Relaxed structures: Fm-3m ZrB12(110) on P4/mmm TiAlN2(001) [rock salt (100)]

2 cells of ZrB12(110) on 9 of TiAlN2(001), with [1-12] along [100]; the film is strained by +2.8% and −3.1% in the plane and +0.4% along its normal. The learned potential PET-MAD placed the film on the substrate, for up to three pairs of terminations. DFT then relaxed up to 6 Å on each side of the interface, with the rest of the substrate held and the rest of the film rigid, and the same atoms of each slab alone.

The interface (27 Al, 96 B, 54 N, 27 Ti and 8 Zr atoms), relaxed in r2SCAN+rVV10:
212
Lattice="-8.7701 0 0 -2.9234 -8.7701 0 0 0 35.84" pbc="T T F"
N -10.236 -7.308 7.019
N -7.313 -7.308 7.019
N -4.39 -7.308 7.019
N -7.313 -4.385 7.019
N -4.39 -4.385 7.019
N -1.466 -4.385 7.019
N -7.313 -1.461 7.019
N -4.39 -1.461 7.019
N -1.466 -1.461 7.019
Al -8.77 -8.768 7.106
Al -5.847 -8.768 7.106
Al -2.924 -8.768 7.106
Al -8.77 -5.844 7.106
Al -5.847 -5.844 7.106
Al -2.924 -5.844 7.106
Al -8.77 -2.921 7.106
Al -5.847 -2.921 7.106
Al -2.924 -2.921 7.106
Ti -10.232 -7.309 9.178
Ti -7.309 -7.309 9.178
Ti -4.386 -7.309 9.178
N -8.771 -5.847 9.184
N -5.847 -5.847 9.184
N -2.924 -5.847 9.184
Ti -7.309 -4.385 9.178
Ti -4.386 -4.385 9.178
Ti -1.462 -4.385 9.178
N -8.771 -2.924 9.184
N -5.847 -2.924 9.184
N -2.924 -2.924 9.184
Ti -7.309 -1.462 9.178
Ti -4.386 -1.462 9.178
Ti -1.462 -1.462 9.178
N -5.847 0 9.184
N -2.924 0 9.184
N -0.001 0 9.184
N -10.232 -7.308 11.262
N -7.308 -7.308 11.262
N -4.385 -7.308 11.262
Al -8.77 -5.847 11.262
Al -5.847 -5.847 11.262
Al -2.923 -5.847 11.262
N -7.308 -4.385 11.262
N -4.385 -4.385 11.262
N -1.462 -4.385 11.262
Al -8.77 -2.923 11.262
Al -5.847 -2.923 11.262
Al -2.923 -2.923 11.262
N -7.308 -1.462 11.262
N -4.385 -1.462 11.262
N -1.462 -1.462 11.262
Al -5.847 0 11.262
Al -2.923 0 11.262
Al 0 0 11.262
N -11.688 -8.762 13.34
N -8.76 -8.761 13.339
N -8.767 -5.844 13.334
N -5.849 -5.849 13.29
N -2.909 -5.835 13.311
N -8.772 -2.938 13.321
N -5.836 -2.927 13.314
N -2.921 -2.926 13.337
N -2.928 -0.003 13.344
Ti -10.252 -7.313 13.369
Ti -7.283 -7.282 13.383
Ti -4.376 -7.285 13.383
Ti -10.227 -4.386 13.376
Ti -7.283 -4.37 13.382
Ti -4.408 -4.422 13.364
Ti -7.313 -1.477 13.379
Ti -4.401 -1.482 13.364
Ti -1.43 -1.444 13.383
N -10.228 -7.282 15.42
N -7.272 -7.272 15.43
N -10.22 -4.375 15.442
N -7.283 -4.382 15.442
N -4.385 -4.428 15.429
N -7.301 -1.487 15.431
N -4.394 -1.476 15.386
N -1.419 -1.466 15.406
Al -5.868 -8.759 15.451
Al -11.664 -8.72 15.482
N -4.376 -7.274 15.454
Al -8.766 -5.821 15.499
Al -2.976 -2.961 15.464
Al -8.727 -2.929 15.545
Al -5.841 -0.041 15.457
Al -5.804 -5.826 15.644
Al -2.922 -5.833 15.593
Al -5.814 -2.953 15.562
N -11.673 -8.756 17.387
N -8.76 -5.801 17.422
N -2.926 -2.917 17.351
Ti -1.52 -1.401 17.444
N -5.828 -0.019 17.371
N -2.942 -0.02 17.377
N -5.834 -2.953 17.477
Ti -7.369 -7.375 17.578
N -5.833 -5.867 17.642
N -2.897 -5.837 17.574
N -8.754 -2.862 17.556
Ti -10.168 -7.33 17.748
Ti -1.455 -4.304 17.739
Ti -7.214 -1.41 17.698
Ti -4.363 -7.414 17.857
Ti -7.333 -4.371 17.859
Ti -4.369 -1.47 17.91
Ti -4.399 -4.331 18.042
B -2.46 -5.84 19.119
B -10.268 -7.248 19.819
Zr -8.976 -2.312 19.816
Zr -6.136 -6.321 19.909
B -4.202 -2.754 19.915
B -5.096 -1.302 19.981
B -7.513 -8.448 20.062
B -4.681 -8.428 20.061
B -7.686 -0.097 20.122
B -8.624 -7.154 20.235
B -1.83 -4.321 20.162
B -2.55 -2.732 20.162
B -6.747 -1.478 20.237
B -3.688 -5.653 20.348
B -7.652 -4.34 20.251
B -4.811 -4.308 20.309
B -2.062 -1.189 20.982
B -6.047 -0.079 21.018
B -0.4 -0.055 21.007
B -6.132 -8.531 21.075
B -3.316 -4.059 21.145
B -4.14 -7.138 21.214
B -8.134 -5.761 21.187
B -9.181 -4.353 21.159
B -7.173 -2.885 21.202
B -6.206 -4.324 21.256
B -5.685 -7.15 22.14
B -8.678 -2.846 22.129
B -0.764 -1.375 22.119
B -6.657 -5.763 22.195
Zr -10.573 -6.29 22.251
Zr -4.846 -2.229 22.273
B -9.052 -8.737 22.767
B -6.197 -8.66 22.896
B -3.191 -8.579 22.854
B -3.289 -4.196 22.856
B -2.312 -1.335 22.891
B -4.182 -7.143 22.988
B -8.189 -5.786 22.986
B -9.173 -4.3 22.97
B -6.191 -4.278 23.015
B -7.186 -2.816 23.012
B -10.544 -8.575 23.701
B -8.67 -7.237 23.725
B -7.604 -8.673 23.771
B -4.682 -8.645 23.843
B -3.73 -5.699 23.772
B -4.766 -4.256 23.814
B -1.823 -4.258 23.794
B -2.773 -2.74 23.756
B -6.705 -1.354 23.778
B -7.681 -4.308 23.895
B -10.117 -7.171 24.682
Zr -6.188 -6.464 24.678
B -2.253 -5.752 24.681
B -4.271 -2.786 24.682
Zr -9.111 -2.079 24.678
B -5.176 -1.367 24.681
B -8.564 -7.156 25.536
B -2.717 -2.771 25.536
B -10.648 -8.66 25.566
B -7.631 -8.67 25.572
B -4.719 -8.635 25.551
B -3.762 -5.723 25.577
B -4.802 -4.275 25.566
B -1.785 -4.285 25.572
B -7.642 -4.25 25.551
B -6.685 -1.338 25.577
B -6.211 -8.71 26.438
B -9.164 -8.557 26.421
B -4.199 -7.168 26.398
B -8.076 -5.765 26.411
B -9.134 -4.325 26.438
B -3.317 -4.172 26.421
B -7.122 -2.783 26.398
B -2.229 -1.38 26.411
B -3.239 -8.646 26.54
B -6.163 -4.261 26.54
Zr -10.505 -6.418 27.055
Zr -4.658 -2.032 27.055
B -6.573 -5.858 27.332
B -0.727 -1.473 27.332
B -5.649 -7.295 27.503
B -8.572 -2.91 27.503
B -9.404 -8.444 28.121
B -3.951 -7.176 28.133
B -3.557 -4.059 28.121
B -6.874 -2.791 28.133
B -9.331 -4.413 28.211
B -3.484 -0.028 28.211
B -7.991 -5.683 28.344
B -2.144 -1.298 28.344
B -6.37 -4.557 28.478
B -0.523 -0.172 28.478
B -8.396 -7.263 28.734
B -2.549 -2.878 28.734
B -4.979 -8.343 28.837
B -7.903 -3.958 28.837
B -3.394 -5.642 28.881
B -4.847 -4.911 28.913
B -2.115 -4.553 28.87
B -6.317 -1.257 28.881
B -7.77 -0.526 28.913
B -5.038 -0.168 28.87

The strained slab of Fm-3m ZrB12(110) alone (96 B and 8 Zr atoms), relaxed in r2SCAN+rVV10:
104
Lattice="-8.7701 0 0 -2.9234 -8.7701 0 0 0 22.4" pbc="T T F"
B -10.419 -7.021 6.626
Zr -6.312 -6.271 6.649
B -4.572 -2.635 6.626
Zr -9.236 -1.887 6.649
B -2.24 -5.512 6.73
B -5.163 -1.127 6.729
B -10.526 -8.598 7.016
B -7.57 -8.349 6.994
B -4.679 -4.213 7.016
B -1.723 -3.965 6.994
B -4.616 -8.76 7.084
B -3.936 -5.714 7.076
B -7.54 -4.375 7.084
B -6.859 -1.329 7.076
B -8.718 -7.147 7.267
B -2.871 -2.762 7.267
B -6.061 -8.376 7.912
B -4.42 -7.221 7.902
B -8.985 -3.992 7.913
B -7.343 -2.836 7.903
B -3.173 -8.511 8.026
B -3.09 -4.422 7.987
B -6.096 -4.126 8.026
B -6.013 -0.037 7.987
B -8.247 -5.659 8.094
B -2.401 -1.274 8.094
B -6.662 -5.622 8.935
B -0.815 -1.237 8.935
B -5.75 -7.054 8.994
B -8.674 -2.669 8.994
Zr -10.5 -6.469 9.198
Zr -4.654 -2.084 9.198
B -9.044 -8.673 9.702
B -3.197 -4.288 9.702
B -6.175 -8.601 9.793
B -3.187 -8.552 9.795
B -4.217 -7.12 9.828
B -9.098 -4.216 9.793
B -6.11 -4.167 9.795
B -7.141 -2.735 9.828
B -8.134 -5.7 9.866
B -2.287 -1.315 9.866
B -10.544 -8.61 10.649
B -8.573 -7.168 10.639
B -4.697 -4.225 10.649
B -2.726 -2.783 10.639
B -7.577 -8.656 10.658
B -4.672 -8.62 10.742
B -3.714 -5.718 10.656
B -1.73 -4.271 10.658
B -7.595 -4.235 10.742
B -6.637 -1.332 10.656
B -10.06 -7.166 11.564
Zr -6.131 -6.459 11.56
B -2.196 -5.747 11.564
B -4.214 -2.781 11.564
Zr -9.054 -2.074 11.56
B -5.119 -1.362 11.564
B -10.592 -8.655 12.448
B -4.662 -8.629 12.434
B -8.507 -7.151 12.419
B -4.745 -4.27 12.448
B -7.585 -4.244 12.434
B -2.66 -2.765 12.419
B -7.575 -8.665 12.454
B -3.705 -5.718 12.459
B -1.728 -4.28 12.454
B -6.628 -1.333 12.459
B -6.154 -8.705 13.321
B -9.107 -8.551 13.304
B -4.142 -7.162 13.281
B -8.019 -5.76 13.293
B -9.078 -4.32 13.321
B -3.26 -4.166 13.304
B -7.066 -2.777 13.281
B -2.172 -1.375 13.293
B -3.183 -8.641 13.422
B -6.106 -4.256 13.422
Zr -10.448 -6.412 13.938
Zr -4.601 -2.027 13.938
B -6.516 -5.853 14.215
B -0.67 -1.468 14.215
B -5.592 -7.29 14.385
B -8.515 -2.905 14.385
B -9.347 -8.439 15.003
B -3.894 -7.171 15.015
B -3.501 -4.054 15.003
B -6.818 -2.786 15.015
B -9.274 -4.408 15.093
B -3.427 -0.023 15.093
B -7.934 -5.678 15.227
B -2.087 -1.293 15.227
B -6.313 -4.552 15.361
B -0.466 -0.167 15.361
B -8.339 -7.258 15.617
B -2.493 -2.873 15.617
B -4.923 -8.338 15.72
B -7.846 -3.953 15.72
B -3.337 -5.637 15.763
B -4.79 -4.906 15.796
B -2.058 -4.548 15.753
B -6.26 -1.252 15.763
B -7.713 -0.521 15.796
B -4.981 -0.163 15.753

The interface (27 Al, 96 B, 54 N, 27 Ti and 8 Zr atoms), relaxed in r2SCAN+rVV10:
212
Lattice="-8.7701 0 0 -2.9234 -8.7701 0 0 0 35.84" pbc="T T F"
N -10.236 -7.308 6.912
N -7.313 -7.308 6.912
N -4.39 -7.308 6.912
N -7.313 -4.385 6.912
N -4.39 -4.385 6.912
N -1.466 -4.385 6.912
N -7.313 -1.461 6.912
N -4.39 -1.461 6.912
N -1.466 -1.461 6.912
Al -8.77 -8.768 6.998
Al -5.847 -8.768 6.998
Al -2.924 -8.768 6.998
Al -8.77 -5.844 6.998
Al -5.847 -5.844 6.998
Al -2.924 -5.844 6.998
Al -8.77 -2.921 6.998
Al -5.847 -2.921 6.998
Al -2.924 -2.921 6.998
Ti -10.232 -7.309 9.07
Ti -7.309 -7.309 9.07
Ti -4.386 -7.309 9.07
N -8.771 -5.847 9.076
N -5.847 -5.847 9.076
N -2.924 -5.847 9.076
Ti -7.309 -4.385 9.07
Ti -4.386 -4.385 9.07
Ti -1.462 -4.385 9.07
N -8.771 -2.924 9.076
N -5.847 -2.924 9.076
N -2.924 -2.924 9.076
Ti -7.309 -1.462 9.07
Ti -4.386 -1.462 9.07
Ti -1.462 -1.462 9.07
N -5.847 0 9.076
N -2.924 0 9.076
N -0.001 0 9.076
N -10.232 -7.308 11.154
N -7.308 -7.308 11.154
N -4.385 -7.308 11.154
Al -8.77 -5.847 11.154
Al -5.847 -5.847 11.154
Al -2.923 -5.847 11.154
N -7.308 -4.385 11.154
N -4.385 -4.385 11.154
N -1.462 -4.385 11.154
Al -8.77 -2.923 11.154
Al -5.847 -2.923 11.154
Al -2.923 -2.923 11.154
N -7.308 -1.462 11.154
N -4.385 -1.462 11.154
N -1.462 -1.462 11.154
Al -5.847 0 11.154
Al -2.923 0 11.154
Al 0 0 11.154
N -8.757 -8.762 13.216
N -5.857 -5.855 13.217
N -8.769 -5.847 13.221
N -2.914 -5.838 13.217
N -8.781 -2.932 13.206
N -5.843 -2.921 13.212
N -2.916 -2.915 13.213
N -2.929 -0.008 13.226
N -0.007 -0.004 13.208
Ti -10.259 -7.334 13.278
Ti -7.3 -7.31 13.274
Ti -4.368 -7.295 13.284
Ti -7.281 -4.36 13.273
Ti -4.398 -4.394 13.281
Ti -1.476 -4.385 13.267
Ti -7.306 -1.459 13.284
Ti -4.406 -1.486 13.281
Ti -1.441 -1.444 13.281
N -10.239 -7.327 15.312
N -7.309 -7.316 15.314
N -4.377 -7.293 15.331
N -7.301 -4.376 15.299
N -4.39 -4.383 15.339
N -1.461 -4.373 15.29
N -7.323 -1.452 15.312
N -4.392 -1.483 15.328
N -1.454 -1.456 15.321
Al -8.761 -8.761 15.445
Al -8.777 -5.84 15.368
Al -5.864 -5.836 15.443
Al -2.902 -5.828 15.439
Al -8.776 -2.945 15.446
Al -2.909 -2.938 15.442
Al -2.934 -0.006 15.429
Al -2.919 -8.757 15.479
Al -5.843 -2.958 15.473
N -8.783 -5.851 17.24
N -2.89 -5.821 17.333
N -5.844 -8.749 17.35
N -2.928 -8.732 17.447
N -5.866 -5.843 17.35
N -5.86 -2.961 17.42
N -2.903 -2.954 17.363
N -8.759 -2.935 17.368
N -5.838 -0.029 17.377
Ti -4.396 -7.295 17.625
Ti -7.252 -1.493 17.598
Ti -7.386 -7.271 17.744
Ti -4.339 -1.535 17.701
Ti -1.42 -1.453 17.724
Ti -10.2 -7.253 17.799
Ti -7.37 -4.477 17.84
Ti -10.182 -4.398 17.838
Ti -4.371 -4.429 17.779
B -4.288 -6.403 19.738
B -7.492 -6.042 19.747
B -9.017 -7.236 19.811
B -10.118 -5.748 19.822
B -8.523 -4.607 19.819
B -4.124 -3.073 19.823
B -7.465 -1.412 19.809
B -1.646 -1.833 19.855
B -4.322 -1.443 19.892
B -2.83 -0.54 19.86
B -5.912 -5.996 20.449
B -4.321 -4.748 20.358
B -5.158 -7.673 20.546
B -7.853 -3.126 20.534
B -6.681 -0.034 20.525
B -8.927 -1.744 20.572
B -5.85 -1.652 20.596
B -2.901 -5.808 20.688
B -3.007 -2.029 20.779
B -8.795 -5.925 20.852
B -3.455 -7.526 21.048
B -8.32 -0.201 21.067
B -6.35 -3.169 21.45
B -5.511 -4.674 21.595
Zr -1.377 -3.741 21.587
Zr -7.421 -8.377 21.706
B -5.996 -6.249 22.25
B -3.791 -4.723 22.153
B -6.941 -0.209 22.345
B -4.748 -7.56 22.362
B -3.098 -6.353 22.403
B -7.825 -3.127 22.4
B -2.949 -1.757 22.421
B -5.878 -1.707 22.394
B -8.788 -1.574 22.355
B -8.93 -6 22.475
B -9.338 -7.595 23.233
B -7.364 -6.183 23.212
B -4.579 -5.985 23.215
B -3.471 -3.277 23.185
B -2.404 -0.226 23.218
B -10.43 -6.234 23.291
B -8.225 -4.599 23.278
B -4.462 -1.769 23.261
B -7.363 -1.656 23.289
B -1.418 -1.677 23.261
B -9.822 -4.673 24.012
B -7.836 -7.608 24.124
B -1.959 -3.201 24.06
B -3.96 -0.242 24.079
Zr -5.965 -3.691 24.228
Zr -2.961 -8.358 24.303
B -9.351 -7.574 25.021
B -10.294 -6.073 25.03
B -7.333 -6.092 25.02
B -4.465 -6.081 24.979
B -8.356 -4.639 25.039
B -3.504 -3.189 25.021
B -7.389 -1.696 24.979
B -4.447 -1.688 25.03
B -1.486 -1.707 25.02
B -2.509 -0.254 25.039
B -4.991 -7.567 25.828
B -7.915 -3.182 25.828
B -5.954 -6.088 25.936
B -2.955 -6.029 25.852
B -3.978 -4.589 25.877
B -8.877 -1.703 25.936
B -5.879 -1.643 25.852
B -6.902 -0.204 25.877
B -8.784 -6.166 25.967
B -2.938 -1.781 25.967
Zr -7.405 -8.338 26.518
Zr -1.558 -3.953 26.518
B -3.511 -7.458 26.748
B -5.513 -4.52 26.689
B -6.434 -3.073 26.748
B -8.436 -0.135 26.689
B -5.116 -7.53 27.588
B -2.895 -5.925 27.597
B -8.039 -3.146 27.588
B -5.819 -1.54 27.597
B -8.64 -6.328 27.69
B -2.793 -1.943 27.69
B -5.825 -5.833 27.782
B -4.167 -4.638 27.767
B -8.748 -1.448 27.782
B -7.09 -0.253 27.767
B -4.322 -6.252 28.452
B -10.223 -5.948 28.549
B -8.463 -4.64 28.483
B -7.245 -1.867 28.452
B -4.376 -1.562 28.549
B -2.616 -0.255 28.483
B -9.549 -7.527 28.61
B -3.702 -3.141 28.61
B -7.29 -5.816 28.687
B -1.444 -1.431 28.687
Zr -3.126 -8.109 29.018
B -7.903 -7.361 29.023
Zr -6.049 -3.724 29.018
B -2.056 -2.976 29.023
B -7.098 -8.759 29.094
B -10.022 -4.374 29.094

The strained slab of Fm-3m ZrB12(110) alone (96 B and 8 Zr atoms), relaxed in r2SCAN+rVV10:
104
Lattice="-8.7701 0 0 -2.9234 -8.7701 0 0 0 22.4" pbc="T T F"
B -8.949 -7.46 6.518
B -10.309 -6.587 6.549
B -7.642 -6.377 6.511
B -3.1 -3.079 6.504
B -4.457 -2.202 6.546
B -1.788 -1.995 6.498
B -4.634 -5.855 6.683
B -8.122 -4.772 6.657
B -7.552 -1.469 6.683
B -2.268 -0.394 6.653
B -3.056 -6.362 7.048
B -5.974 -1.973 7.047
B -4.789 -7.593 7.096
B -7.71 -3.206 7.098
B -6.103 -6.304 7.223
B -9.022 -1.917 7.223
B -3.678 -4.602 7.261
B -6.601 -0.212 7.264
B -9.043 -5.911 7.473
B -3.182 -1.542 7.473
B -5.34 -4.805 7.914
B -8.262 -0.418 7.912
B -3.344 -7.769 8.011
B -6.263 -3.381 8.011
Zr -7.278 -8.355 8.239
Zr -1.441 -3.941 8.23
B -5.949 -6.275 8.979
B -3.825 -4.696 9.022
B -8.864 -1.885 8.98
B -6.75 -0.307 9.025
B -4.673 -7.594 9.122
B -3.065 -6.391 9.103
B -7.594 -3.208 9.121
B -5.979 -1.995 9.096
B -8.97 -5.949 9.16
B -3.104 -1.585 9.157
B -9.256 -7.622 9.894
B -7.363 -6.245 9.888
B -4.546 -6.008 9.931
B -3.417 -3.243 9.897
B -1.503 -1.851 9.894
B -7.459 -1.624 9.933
B -10.413 -6.296 9.994
B -8.135 -4.645 9.985
B -4.558 -1.903 9.989
B -2.295 -0.26 9.983
B -9.767 -4.749 10.67
B -3.922 -0.359 10.681
B -7.78 -7.678 10.792
B -1.932 -3.294 10.789
Zr -2.958 -8.307 11.052
Zr -5.88 -3.906 11.054
B -9.331 -7.629 11.722
B -10.274 -6.127 11.73
B -7.314 -6.147 11.721
B -4.446 -6.136 11.679
B -8.337 -4.694 11.74
B -3.485 -3.244 11.722
B -7.37 -1.75 11.679
B -1.467 -1.762 11.721
B -4.428 -1.742 11.73
B -2.49 -0.309 11.74
B -4.972 -7.622 12.529
B -7.895 -3.237 12.529
B -5.935 -6.142 12.637
B -2.936 -6.083 12.552
B -3.959 -4.644 12.578
B -8.858 -1.757 12.637
B -5.859 -1.698 12.552
B -6.883 -0.259 12.578
B -8.765 -6.221 12.668
B -2.918 -1.836 12.668
Zr -7.386 -8.393 13.219
Zr -1.539 -4.008 13.219
B -3.491 -7.513 13.449
B -5.494 -4.574 13.39
B -6.415 -3.128 13.449
B -8.417 -0.189 13.39
B -5.097 -7.585 14.288
B -2.876 -5.98 14.298
B -8.02 -3.2 14.288
B -5.799 -1.594 14.298
B -8.621 -6.383 14.39
B -2.774 -1.998 14.39
B -5.805 -5.887 14.482
B -4.147 -4.692 14.468
B -8.729 -1.502 14.482
B -7.071 -0.307 14.468
B -4.302 -6.307 15.152
B -10.203 -6.002 15.249
B -8.443 -4.694 15.184
B -7.226 -1.922 15.152
B -4.356 -1.617 15.249
B -2.596 -0.309 15.184
B -9.529 -7.581 15.31
B -3.683 -3.196 15.31
B -7.271 -5.871 15.387
B -1.424 -1.486 15.387
Zr -3.106 -8.164 15.719
B -7.883 -7.416 15.724
Zr -6.03 -3.779 15.719
B -2.037 -3.031 15.724
B -10.002 -4.429 15.795
B -4.155 -0.044 15.795

The interface (27 Al, 96 B, 54 N, 27 Ti and 8 Zr atoms), relaxed in r2SCAN+rVV10:
212
Lattice="-8.7701 0 0 -2.9234 -8.7701 0 0 0 35.84" pbc="T T F"
Ti -10.237 -7.31 7.023
Ti -7.314 -7.31 7.023
Ti -4.39 -7.31 7.023
N -8.775 -5.847 6.973
N -5.852 -5.847 6.973
N -2.928 -5.847 6.973
Ti -7.313 -4.386 7.023
Ti -4.39 -4.386 7.023
Ti -1.467 -4.386 7.023
N -8.775 -2.924 6.973
N -5.852 -2.924 6.973
N -2.928 -2.924 6.973
Ti -7.314 -1.463 7.023
Ti -4.39 -1.463 7.023
Ti -1.467 -1.463 7.023
N -5.852 0 6.973
N -2.929 0 6.973
N -0.005 0 6.973
N -10.233 -7.308 9.03
N -7.31 -7.308 9.03
N -4.386 -7.308 9.03
Al -8.77 -5.847 9.03
Al -5.846 -5.847 9.03
Al -2.923 -5.847 9.03
N -7.31 -4.385 9.03
N -4.386 -4.385 9.03
N -1.463 -4.385 9.03
Al -8.77 -2.923 9.03
Al -5.846 -2.923 9.03
Al -2.923 -2.923 9.03
N -7.31 -1.462 9.03
N -4.386 -1.462 9.03
N -1.463 -1.462 9.03
Al -5.846 0 9.03
Al -2.923 0 9.03
Al 0 0 9.03
Ti -10.232 -7.308 11.11
Ti -7.308 -7.308 11.11
Ti -4.385 -7.308 11.11
N -8.77 -5.847 11.11
N -5.847 -5.847 11.11
N -2.923 -5.847 11.11
Ti -7.308 -4.385 11.11
Ti -4.385 -4.385 11.11
Ti -1.462 -4.385 11.11
N -8.77 -2.923 11.11
N -5.847 -2.923 11.11
N -2.923 -2.923 11.11
Ti -7.308 -1.462 11.11
Ti -4.385 -1.462 11.11
Ti -1.462 -1.462 11.11
N -5.847 0 11.11
N -2.923 0 11.11
N 0 0 11.11
N -10.233 -7.326 13.197
N -7.314 -7.303 13.206
N -4.379 -7.313 13.178
Al -2.94 -5.857 13.226
Al -5.827 -5.842 13.221
N -7.315 -4.379 13.193
N -4.391 -4.371 13.188
N -1.467 -4.4 13.198
Al -5.842 -2.879 13.231
N -7.305 -1.455 13.184
N -4.38 -1.453 13.186
N -1.456 -1.468 13.169
Al -2.889 -0.03 13.234
Al -8.786 -5.851 13.261
Al -8.78 -2.883 13.261
Al -2.918 -2.899 13.258
Al -8.774 -0.042 13.259
Al -5.861 -0.031 13.276
N -8.767 -5.87 15.226
N -2.951 -5.856 15.191
N -5.852 -5.839 15.204
N -8.79 -2.915 15.202
N -5.837 -2.881 15.195
N -2.899 -2.908 15.233
N -8.779 -0.053 15.245
N -2.89 -0.006 15.166
Ti -7.219 -7.329 15.324
Ti -7.252 -4.298 15.322
N -5.828 -0.002 15.269
Ti -10.328 -7.386 15.407
Ti -4.416 -4.384 15.443
Ti -1.568 -4.389 15.41
Ti -4.397 -7.303 15.478
Ti -4.346 -1.455 15.523
Ti -7.26 -1.492 15.712
Ti -1.378 -1.47 15.659
Al -8.595 -5.807 17.109
N -10.161 -4.681 17.335
N -10.299 -7.522 17.369
N -4.506 -7.448 17.444
N -7.57 -4.285 17.351
N -4.596 -4.111 17.388
N -4.116 -1.098 17.397
N -7.48 -7.216 17.522
N -1.087 -1.582 17.64
Al -8.725 -8.678 17.698
N -6.912 -1.502 17.676
Al -3.044 -8.614 18.005
Al -6.052 -8.371 18.037
Al -9.071 -3.321 17.985
Al -6.222 -3.31 18.005
Al -4.656 -5.757 18.245
Al -3.683 -2.713 18.218
Al -10.709 -6.005 18.461
B -6.521 -1.29 19.293
Zr -7.377 -6.288 19.788
B -3.417 -5.541 19.899
B -5.489 -2.614 19.862
Zr -1.514 -1.736 19.927
B -8.968 -8.494 20.22
B -2.579 -6.978 20.155
B -6.102 -4.194 20.203
B -9.001 -3.748 20.246
B -3.136 -8.54 20.265
B -6.041 -8.326 20.251
B -9.672 -6.85 20.269
B -3.857 -2.484 20.323
B -5.059 -5.523 20.385
B -2.987 -3.962 20.385
B -7.8 -1.013 20.432
B -9.192 -5.295 21.124
B -7.579 -4.156 21.095
B -4.699 -3.793 21.134
B -4.59 -8.462 21.21
B -7.541 -8.435 21.197
B -10.476 -8.145 21.2
B -3.45 -1.004 21.209
B -5.502 -6.921 21.271
B -1.616 -3.925 21.304
B -8.293 -2.462 21.319
B -7.034 -6.905 22.145
B -7.886 -5.451 22.211
B -1.103 -2.454 22.222
B -2.044 -1.055 22.248
Zr -6.02 -1.631 22.339
Zr -3.145 -6.045 22.367
B -10.441 -8.23 22.911
B -4.587 -3.889 22.866
B -7.531 -8.336 23.017
B -4.541 -8.277 23.008
B -9.431 -5.373 23.005
B -7.441 -3.876 22.959
B -1.651 -3.918 23.049
B -3.593 -1.017 23.038
B -5.542 -6.827 23.061
B -8.397 -2.416 23.085
B -8.958 -8.301 23.849
B -9.922 -6.784 23.827
B -5.067 -5.357 23.831
B -6.055 -3.863 23.832
B -3.103 -3.924 23.838
B -4.087 -2.434 23.824
B -7.956 -0.949 23.841
B -6.03 -8.306 23.947
B -3.144 -8.252 23.857
B -8.914 -3.91 23.949
B -2.649 -6.805 24.755
Zr -7.489 -6.098 24.75
B -3.555 -5.387 24.754
B -5.572 -2.42 24.755
Zr -1.643 -1.713 24.75
B -6.478 -1.002 24.754
B -8.933 -8.305 25.644
B -6.021 -8.269 25.624
B -3.18 -8.295 25.639
B -9.866 -6.79 25.609
B -5.063 -5.358 25.65
B -8.944 -3.884 25.624
B -6.104 -3.91 25.639
B -3.087 -3.92 25.644
B -4.019 -2.405 25.609
B -7.987 -0.973 25.65
B -7.513 -8.344 26.511
B -10.465 -8.191 26.494
B -5.501 -6.802 26.471
B -9.378 -5.399 26.483
B -1.666 -3.959 26.511
B -4.619 -3.806 26.494
B -8.424 -2.417 26.471
B -3.531 -1.014 26.483
B -4.541 -8.28 26.612
B -7.465 -3.895 26.612
Zr -3.036 -6.052 27.128
Zr -5.96 -1.667 27.128
B -7.875 -5.492 27.405
B -2.029 -1.107 27.405
B -6.951 -6.93 27.575
B -1.104 -2.545 27.575
B -10.706 -8.079 28.193
B -5.253 -6.81 28.206
B -4.859 -3.694 28.193
B -8.177 -2.425 28.206
B -7.709 -8.433 28.284
B -1.862 -4.048 28.284
B -9.293 -5.318 28.417
B -3.446 -0.933 28.417
B -4.748 -8.576 28.551
B -7.671 -4.191 28.551
B -9.698 -6.897 28.807
B -3.851 -2.512 28.807
B -9.263 -8.572 28.943
B -6.282 -7.977 28.91
B -3.417 -4.187 28.943
B -9.205 -3.592 28.91
B -4.696 -5.276 28.954
B -6.149 -4.545 28.986
B -7.619 -0.891 28.954
B -0.302 -0.16 28.986
